Relaxed structures: Fm-3m Au(100) on Fd-3m ZnCr2O4(100)

4 cells of Au(100) on 1 of ZnCr2O4(100), with [01-1] along [011]; the film is strained by +1.5% and +0.2% in the plane and −1.5% along its normal. The learned potential PET-MAD placed the film on the substrate, for up to three pairs of terminations. DFT then relaxed up to 6 Å on each side of the interface, with the rest of the substrate held and the rest of the film rigid, and the same atoms of each slab alone.

The interface (24 Au, 18 Cr, 36 O and 9 Zn atoms), relaxed in r2SCAN+rVV10:
87
Lattice="5.8641 0 0 -0.0701 5.8637 0 0 0 44.8" pbc="T T F"
O 5.64 0.024 6.848
O 0.963 3.127 6.944
Cr 0.5 1.507 7.252
Zn 0.007 4.417 7.943
O 1.57 1.398 9.007
O 4.154 1.536 9.025
Cr 2.992 0.053 9.249
Cr 2.834 2.919 9.177
O 4.186 4.396 9.165
O 1.605 4.447 9.266
Zn 5.77 1.459 10.18
O 2.877 3.068 11.147
Cr 1.42 4.415 11.236
Cr 4.354 4.374 11.215
O 2.907 5.735 11.181
O 5.822 3.061 11.316
O -0.068 5.73 11.32
Zn 2.916 1.482 12.294
O 1.291 4.415 13.214
O 4.468 4.38 13.214
Cr 0 0 13.314
Cr -0.035 2.932 13.314
O 4.503 1.449 13.413
O 1.326 1.483 13.413
Zn 2.88 4.398 14.356
O 5.845 0.122 15.3
O -0.016 2.809 15.3
Cr 1.448 1.466 15.399
Cr 4.381 1.466 15.399
O 2.913 0.122 15.499
O 2.916 2.809 15.499
Zn -0.052 4.398 16.442
O 1.571 1.449 17.386
O 4.258 1.483 17.386
Cr 2.932 0 17.485
Cr 2.897 2.932 17.485
O 1.536 4.38 17.584
O 4.223 4.415 17.584
Zn -0.018 1.466 18.528
O 2.878 3.054 19.471
O 2.881 5.741 19.471
Cr 1.413 4.398 19.57
Cr 4.346 4.398 19.57
O 5.81 3.054 19.67
O -0.051 5.741 19.67
Zn 2.896 1.465 20.617
O 4.474 4.393 21.549
Cr 0.001 0.021 21.649
O 1.291 4.436 21.55
O 4.508 1.489 21.735
Cr -0.02 2.951 21.661
O 1.323 1.504 21.762
Zn 2.88 4.477 22.715
O 5.794 0.188 23.611
O -0.012 2.803 23.616
O 2.952 0.242 23.703
Cr 4.33 1.5 23.657
Cr 1.47 1.458 23.768
O 2.881 2.854 23.896
Zn 5.721 4.429 24.674
O 1.496 4.774 25.58
Cr 2.679 3.533 25.689
O 4.346 4.038 25.893
Au 1.591 1.999 27.464
Au 4.553 2.117 27.667
Au 1.559 5.052 27.838
Au 4.513 5.225 27.85
Au 0.179 0.756 29.735
Au 0.113 3.603 29.733
Au 3.045 3.605 29.727
Au 3.066 0.738 29.756
Au 1.598 2.193 31.765
Au 4.529 2.197 31.764
Au 1.562 5.12 31.753
Au 4.504 5.13 31.761
Au 0.151 0.733 33.774
Au 3.083 0.733 33.774
Au 0.116 3.665 33.774
Au 3.048 3.665 33.774
Au 1.596 2.191 35.809
Au 4.528 2.191 35.809
Au 1.561 5.123 35.809
Au 4.493 5.123 35.809
Au 0.148 0.727 37.812
Au 3.081 0.727 37.812
Au 0.113 3.658 37.812
Au 3.046 3.658 37.812

The slab of Fd-3m ZnCr2O4(100) alone (18 Cr, 36 O and 9 Zn atoms), relaxed in r2SCAN+rVV10:
63
Lattice="5.8641 0 0 -0.0701 5.8637 0 0 0 33.6" pbc="T T F"
O 5.64 0.024 7.213
O 0.963 3.127 7.309
Cr 0.5 1.507 7.617
Zn 0.007 4.417 8.308
O 1.57 1.398 9.372
O 4.154 1.536 9.39
Cr 2.834 2.919 9.542
O 4.186 4.396 9.53
Cr 2.992 0.053 9.614
O 1.605 4.447 9.632
Zn 5.77 1.459 10.545
O 2.877 3.068 11.512
O 2.907 5.735 11.547
Cr 1.42 4.415 11.602
Cr 4.354 4.374 11.58
O 5.822 3.061 11.682
O -0.068 5.73 11.685
Zn 2.916 1.482 12.659
O 1.291 4.415 13.579
O 4.468 4.38 13.579
Cr 0 0 13.679
Cr -0.035 2.932 13.679
O 4.503 1.449 13.778
O 1.326 1.483 13.778
Zn 2.88 4.398 14.722
O 5.845 0.122 15.665
O -0.016 2.809 15.665
Cr 1.448 1.466 15.764
Cr 4.381 1.466 15.764
O 2.913 0.122 15.864
O 2.916 2.809 15.864
Zn -0.052 4.398 16.807
O 1.571 1.449 17.751
O 4.258 1.483 17.751
Cr 2.932 0 17.85
Cr 2.897 2.932 17.85
O 1.536 4.38 17.95
O 4.223 4.415 17.95
Zn -0.018 1.466 18.893
O 2.878 3.054 19.836
O 2.881 5.741 19.836
Cr 1.413 4.398 19.936
Cr 4.346 4.398 19.936
O 5.81 3.054 20.035
O -0.051 5.741 20.035
Zn 2.919 1.466 20.967
O 1.283 4.412 21.912
O 4.461 4.383 21.913
Cr 5.812 2.941 22.029
Cr 5.793 5.853 22.023
O 4.509 1.442 22.098
O 1.316 1.5 22.105
Zn 2.872 4.469 23.07
O -0.001 0.136 24.003
Cr 1.461 1.455 24.013
O 5.824 2.787 23.99
O 2.873 0.205 24.111
Cr 4.337 1.446 24.054
O 2.914 2.815 24.2
Zn 0.034 4.415 25.231
Cr 3.057 3.53 25.965
O 4.307 4.635 26.241
O 1.422 3.84 26.346

The strained slab of Fm-3m Au(100) alone (24 Au atoms), relaxed in r2SCAN+rVV10:
24
Lattice="5.8641 0 0 -0.0701 5.8637 0 0 0 24" pbc="T T F"
Au 1.641 2.344 6.989
Au 4.575 2.344 6.988
Au 1.606 5.276 6.989
Au 4.54 5.276 6.989
Au 0.192 0.878 8.974
Au 3.123 0.878 8.973
Au 0.156 3.81 8.974
Au 3.089 3.81 8.973
Au 1.638 2.345 10.996
Au 4.57 2.345 10.996
Au 1.603 5.277 10.996
Au 4.535 5.277 10.996
Au 0.188 0.879 13.011
Au 3.12 0.879 13.011
Au 0.153 3.811 13.011
Au 3.085 3.811 13.011
Au 1.632 2.337 15.046
Au 4.564 2.337 15.046
Au 1.597 5.269 15.046
Au 4.529 5.269 15.046
Au 0.185 0.873 17.049
Au 3.117 0.873 17.049
Au 0.15 3.804 17.049
Au 3.082 3.804 17.049

The interface (24 Au, 18 Cr, 36 O and 9 Zn atoms), relaxed in r2SCAN+rVV10:
87
Lattice="5.8641 0 0 -0.0701 5.8637 0 0 0 44.8" pbc="T T F"
O 0.386 0.128 6.782
O 2.293 2.94 7.178
Cr 1.266 1.533 7.252
Zn -0.014 4.917 8.258
Cr 2.898 3.001 8.987
O 4.161 1.53 9.112
O 1.526 1.418 9.19
O 4.214 4.498 9.215
O 1.581 4.51 9.343
Cr 2.959 0.134 9.428
Zn 5.731 1.479 10.269
O 2.897 3.095 11.152
Cr 1.427 4.387 11.309
Cr 4.345 4.372 11.31
O 2.903 5.741 11.307
O 5.818 3.069 11.401
O 5.789 5.723 11.399
Zn 2.915 1.546 12.35
O 1.291 4.415 13.292
O 4.468 4.38 13.292
Cr 0 0 13.392
Cr -0.035 2.932 13.392
O 4.503 1.449 13.491
O 1.326 1.483 13.491
Zn 2.88 4.398 14.434
O 5.845 0.122 15.378
O -0.016 2.809 15.378
Cr 1.448 1.466 15.477
Cr 4.381 1.466 15.477
O 2.913 0.122 15.577
O 2.916 2.809 15.577
Zn -0.052 4.398 16.52
O 1.571 1.449 17.464
O 4.258 1.483 17.464
Cr 2.932 0 17.563
Cr 2.897 2.932 17.563
O 1.536 4.38 17.662
O 4.223 4.415 17.662
Zn -0.018 1.466 18.606
O 2.878 3.054 19.549
O 2.881 5.741 19.549
Cr 1.413 4.398 19.648
Cr 4.346 4.398 19.648
O 5.81 3.054 19.748
O -0.051 5.741 19.748
Zn 2.919 1.468 20.695
O 1.302 4.424 21.618
O 4.496 4.381 21.617
Cr -0.003 2.936 21.737
O 1.331 1.458 21.823
Cr -0.051 5.852 21.751
O 4.527 1.444 21.852
Zn 2.907 4.537 22.732
O 0.033 2.829 23.677
O 5.842 0.12 23.792
Cr 1.497 1.448 23.815
Cr 4.382 1.499 23.767
O 2.928 2.858 23.769
O 2.985 0.195 23.891
Zn -0.021 4.359 24.991
Cr 2.647 3.324 25.613
O 1.678 1.864 25.697
O 4.406 3.299 25.941
Au 1.236 4.793 27.295
Au 4.217 4.837 27.724
Au 4.463 1.734 27.827
Au 1.478 1.761 27.881
Au 0.074 0.248 29.735
Au 0.05 3.284 29.735
Au 2.976 0.281 29.764
Au 2.959 3.257 29.757
Au 1.541 1.755 31.755
Au 4.487 1.76 31.779
Au 1.505 4.693 31.776
Au 4.438 4.69 31.764
Au 0.102 0.29 33.782
Au 3.034 0.29 33.782
Au 0.067 3.222 33.782
Au 2.999 3.222 33.782
Au 1.547 1.749 35.817
Au 4.479 1.749 35.817
Au 1.512 4.681 35.817
Au 4.444 4.681 35.817
Au 0.1 0.284 37.819
Au 3.032 0.284 37.819
Au 0.065 3.216 37.819
Au 2.997 3.216 37.819

The slab of Fd-3m ZnCr2O4(100) alone (18 Cr, 36 O and 9 Zn atoms), relaxed in r2SCAN+rVV10:
63
Lattice="5.8641 0 0 -0.0701 5.8637 0 0 0 33.6" pbc="T T F"
O 0.386 0.128 7.061
Cr 1.266 1.533 7.531
O 2.293 2.94 7.457
Zn -0.014 4.917 8.537
Cr 2.898 3.001 9.266
O 4.161 1.53 9.391
O 1.526 1.418 9.469
O 4.214 4.498 9.494
O 1.581 4.51 9.621
Cr 2.959 0.134 9.707
Zn 5.731 1.479 10.548
O 2.897 3.095 11.431
Cr 1.427 4.387 11.588
Cr 4.345 4.372 11.589
O 2.903 5.741 11.586
O 5.818 3.069 11.68
O 5.789 5.723 11.678
Zn 2.915 1.546 12.629
O 1.291 4.415 13.571
O 4.468 4.38 13.571
Cr 0 0 13.671
Cr -0.035 2.932 13.671
O 4.503 1.449 13.77
O 1.326 1.483 13.77
Zn 2.88 4.398 14.713
O 5.845 0.122 15.657
O -0.016 2.809 15.657
Cr 1.448 1.466 15.756
Cr 4.381 1.466 15.756
O 2.913 0.122 15.855
O 2.916 2.809 15.855
Zn -0.052 4.398 16.799
O 1.571 1.449 17.742
O 4.258 1.483 17.742
Cr 2.932 0 17.842
Cr 2.897 2.932 17.842
O 1.536 4.38 17.941
O 4.223 4.415 17.941
Zn -0.018 1.466 18.885
O 2.878 3.054 19.828
O 2.881 5.741 19.828
Cr 1.413 4.398 19.927
Cr 4.346 4.398 19.927
O 5.81 3.054 20.027
O -0.051 5.741 20.027
Zn 2.868 1.467 20.969
O 1.272 4.42 21.898
O 4.473 4.384 21.904
Cr 0.002 0 22.013
Cr -0.028 2.927 22.015
O 4.495 1.446 22.099
O 1.304 1.468 22.123
Zn 2.857 4.528 23.005
O 5.794 0.137 24.047
Cr 4.311 1.476 23.998
O 5.816 2.818 23.967
O 2.906 2.868 24.093
O 2.931 0.188 24.16
Cr 1.46 1.478 24.184
Zn 5.34 4.401 25.024
Cr 2.638 3.293 25.939
O 1.641 1.855 26.058
O 4.234 3.856 26.391
